Relaxed structures: F-43m BeTe(110) on R-3c InF3(01-12)

4 cells of BeTe(110) on 3 of InF3(01-12), with [001] along [01-1-1]; the film is strained by +1.8% and −4.5% in the plane and +0.1% along its normal. The learned potential PET-MAD placed the film on the substrate, for up to three pairs of terminations. DFT then relaxed up to 6 Å on each side of the interface, with the rest of the substrate held and the rest of the film rigid, and the same atoms of each slab alone.

The interface (40 Be, 90 F, 30 In and 40 Te atoms), relaxed in r2SCAN+rVV10:
200
Lattice="0 5.7461 0 -15.2481 0 0 0 0 51.2" pbc="T T F"
F -13.598 5.462 6.578
F -8.516 5.462 6.578
F -3.433 5.462 6.578
F -11.699 3.515 7.75
F -6.616 3.515 7.75
F -1.533 3.515 7.75
F -10.982 0.676 7.839
F -5.899 0.676 7.839
F -0.817 0.676 7.839
In -12.705 5.303 8.302
In -7.622 5.303 8.302
In -2.54 5.303 8.302
In -10.197 2.406 8.55
In -5.114 2.406 8.55
In -0.031 2.406 8.55
F -13.542 1.412 8.957
F -8.46 1.412 8.957
F -3.377 1.412 8.957
F -14.325 4.131 9.029
F -9.242 4.131 9.029
F -4.16 4.131 9.029
F -11.999 5.039 10.27
F -6.916 5.039 10.27
F -1.833 5.039 10.27
F -11.055 2.148 10.394
F -5.972 2.148 10.394
F -0.889 2.148 10.394
F -14.376 0.093 11.628
F -9.293 0.093 11.628
F -4.21 0.093 11.628
F -13.595 2.967 11.632
F -8.513 2.967 11.632
F -3.43 2.967 11.632
In -10.165 1.875 12.233
In -5.083 1.875 12.233
In 0 1.875 12.233
In -12.707 4.748 12.233
In -7.624 4.748 12.233
In -2.541 4.748 12.233
F -11.839 0.795 12.833
F -6.756 0.795 12.833
F -1.673 0.795 12.833
F -11.033 3.668 12.833
F -5.951 3.668 12.833
F -0.868 3.668 12.833
F -14.443 1.563 14.125
F -9.36 1.563 14.125
F -4.277 1.563 14.125
F -13.512 4.436 14.125
F -8.43 4.436 14.125
F -3.347 4.436 14.125
F -11.839 2.33 15.418
F -6.756 2.33 15.418
F -1.673 2.33 15.418
F -11.033 5.204 15.418
F -5.951 5.204 15.418
F -0.868 5.204 15.418
In -10.165 1.25 16.017
In -5.083 1.25 16.017
In 0 1.25 16.017
In -12.707 4.123 16.017
In -7.624 4.123 16.017
In -2.541 4.123 16.017
F -13.575 0.17 16.617
F -8.492 0.17 16.617
F -3.409 0.17 16.617
F -14.38 3.043 16.617
F -9.297 3.043 16.617
F -4.215 3.043 16.617
F -10.971 0.938 17.91
F -5.888 0.938 17.91
F -0.805 0.938 17.91
F -11.901 3.811 17.91
F -6.819 3.811 17.91
F -1.736 3.811 17.91
F -13.575 1.705 19.202
F -8.492 1.705 19.202
F -3.409 1.705 19.202
F -14.38 4.579 19.202
F -9.297 4.579 19.202
F -4.215 4.579 19.202
In -7.624 3.499 19.743
In -2.534 3.499 19.739
In -15.236 0.623 19.839
In -10.156 0.615 19.835
In -5.082 0.623 19.819
In -12.697 3.49 19.819
F -11.017 2.423 20.37
F -5.997 2.393 20.422
F -0.882 2.413 20.397
F -11.874 5.306 20.376
F -6.76 5.283 20.363
F -1.656 5.263 20.404
F -3.459 3.218 21.534
F -8.474 3.224 21.571
F -4.327 0.369 21.726
F -9.476 0.392 21.781
F -13.295 3.076 21.795
F -14.673 0.362 21.858
F -5.753 4.019 22.839
F -6.747 1.049 22.96
F -1.688 1.175 23.019
F -0.807 3.755 23.045
F -10.925 4.233 23.149
In -7.44 2.935 23.315
F -11.747 1.164 23.378
In -2.674 2.931 23.379
In -5.062 0.027 23.689
In -12.48 3.038 23.735
In -0.233 5.611 23.744
In -9.905 0.152 23.857
F -4.433 2.032 23.875
F -9.228 2.142 23.924
F -13.607 4.751 23.944
F -8.115 4.782 23.865
F -3.147 4.877 23.859
F -14.124 2.311 24.988
F -6.752 2.819 25.323
F -2.527 2.824 25.476
F -11.267 2.865 25.513
Te -0.983 0.257 26.435
Be -14.221 1.679 26.412
Te -4.929 0.38 26.495
Be -2.884 1.798 26.522
Be -6.863 1.891 26.505
Te -12.453 0.129 26.605
Te -8.867 0.508 26.553
Be -10.893 1.931 26.666
Te -14.383 3.121 28.466
Te -6.852 3.245 28.536
Be -1.026 4.537 28.494
Be -4.909 4.621 28.485
Be -8.776 4.712 28.497
Te -2.988 3.166 28.551
Be -12.541 4.668 28.63
Te -10.643 3.244 28.665
Te -8.708 0.337 30.521
Te -4.906 0.323 30.48
Te -1.08 0.293 30.461
Be -14.438 1.785 30.506
Be -6.815 1.81 30.512
Be -2.987 1.766 30.534
Te -12.54 0.339 30.575
Be -10.618 1.779 30.562
Te -14.433 3.194 32.514
Te -10.621 3.194 32.514
Te -6.809 3.194 32.514
Te -2.997 3.194 32.514
Be -12.527 4.662 32.514
Be -8.715 4.662 32.514
Be -4.903 4.662 32.514
Be -1.091 4.662 32.514
Te -12.527 0.321 34.512
Te -8.715 0.321 34.512
Te -4.903 0.321 34.512
Te -1.091 0.321 34.512
Be -14.433 1.789 34.512
Be -10.621 1.789 34.512
Be -6.809 1.789 34.512
Be -2.997 1.789 34.512
Te -14.433 3.194 36.51
Te -10.621 3.194 36.51
Te -6.809 3.194 36.51
Te -2.997 3.194 36.51
Be -12.527 4.662 36.51
Be -8.715 4.662 36.51
Be -4.903 4.662 36.51
Be -1.091 4.662 36.51
Te -12.527 0.321 38.507
Te -8.715 0.321 38.507
Te -4.903 0.321 38.507
Te -1.091 0.321 38.507
Be -14.433 1.789 38.507
Be -10.621 1.789 38.507
Be -6.809 1.789 38.507
Be -2.997 1.789 38.507
Te -14.431 3.181 40.504
Te -10.619 3.181 40.504
Te -6.807 3.181 40.504
Te -2.995 3.181 40.504
Be -12.525 4.653 40.478
Be -8.713 4.653 40.478
Be -4.901 4.653 40.478
Be -1.089 4.653 40.478
Te -12.525 0.325 42.465
Te -8.713 0.325 42.465
Te -4.901 0.325 42.465
Te -1.089 0.325 42.465
Be -14.431 1.803 42.555
Be -10.619 1.803 42.555
Be -6.807 1.803 42.555
Be -2.995 1.803 42.555
Be -12.523 4.245 43.976
Be -8.711 4.245 43.976
Be -4.899 4.245 43.976
Be -1.087 4.245 43.976
Te -14.43 3.077 44.642
Te -10.617 3.077 44.642
Te -6.805 3.077 44.642
Te -2.993 3.077 44.642

The strained slab of F-43m BeTe(110) alone (40 Be and 40 Te atoms), relaxed in r2SCAN+rVV10:
80
Lattice="0 5.7461 0 -15.2481 0 0 0 0 32" pbc="T T F"
Te -12.523 0.226 6.868
Te -8.71 0.226 6.869
Te -4.899 0.226 6.869
Te -1.087 0.226 6.871
Be -14.428 1.394 7.538
Be -10.617 1.396 7.535
Be -6.804 1.395 7.535
Be -2.993 1.396 7.534
Te -14.432 3.22 9.046
Te -10.619 3.222 9.043
Te -6.806 3.221 9.044
Te -2.994 3.221 9.043
Be -12.525 4.7 8.956
Be -8.712 4.699 8.956
Be -4.901 4.699 8.956
Be -1.089 4.699 8.957
Te -12.524 0.334 11.005
Te -8.713 0.335 11.005
Te -4.901 0.334 11.005
Te -1.089 0.336 11.006
Be -14.431 1.806 11.033
Be -10.62 1.807 11.033
Be -6.806 1.807 11.033
Be -2.995 1.808 11.033
Te -14.433 3.219 13.004
Te -10.621 3.219 13.004
Te -6.809 3.219 13.004
Te -2.997 3.219 13.004
Be -12.527 4.687 13.004
Be -8.715 4.687 13.004
Be -4.903 4.687 13.004
Be -1.091 4.687 13.004
Te -12.527 0.346 15.002
Te -8.715 0.346 15.002
Te -4.903 0.346 15.002
Te -1.091 0.346 15.002
Be -14.433 1.814 15.002
Be -10.621 1.814 15.002
Be -6.809 1.814 15.002
Be -2.997 1.814 15.002
Te -14.433 3.219 17
Te -10.621 3.219 17
Te -6.809 3.219 17
Te -2.997 3.219 17
Be -12.527 4.687 17
Be -8.715 4.687 17
Be -4.903 4.687 17
Be -1.091 4.687 17
Te -12.527 0.346 18.997
Te -8.715 0.346 18.997
Te -4.903 0.346 18.997
Te -1.091 0.346 18.997
Be -14.433 1.814 18.997
Be -10.621 1.814 18.997
Be -6.809 1.814 18.997
Be -2.997 1.814 18.997
Te -14.431 3.206 20.994
Te -10.619 3.206 20.994
Te -6.807 3.206 20.994
Te -2.995 3.206 20.994
Be -12.525 4.678 20.968
Be -8.713 4.678 20.968
Be -4.901 4.678 20.968
Be -1.089 4.678 20.968
Te -12.525 0.35 22.955
Te -8.713 0.35 22.955
Te -4.901 0.35 22.955
Te -1.089 0.35 22.955
Be -14.431 1.828 23.045
Be -10.619 1.828 23.045
Be -6.807 1.828 23.045
Be -2.995 1.828 23.045
Be -12.524 4.27 24.466
Be -8.711 4.27 24.466
Be -4.899 4.27 24.466
Be -1.087 4.27 24.466
Te -14.43 3.102 25.132
Te -10.618 3.102 25.132
Te -6.806 3.102 25.132
Te -2.994 3.102 25.132
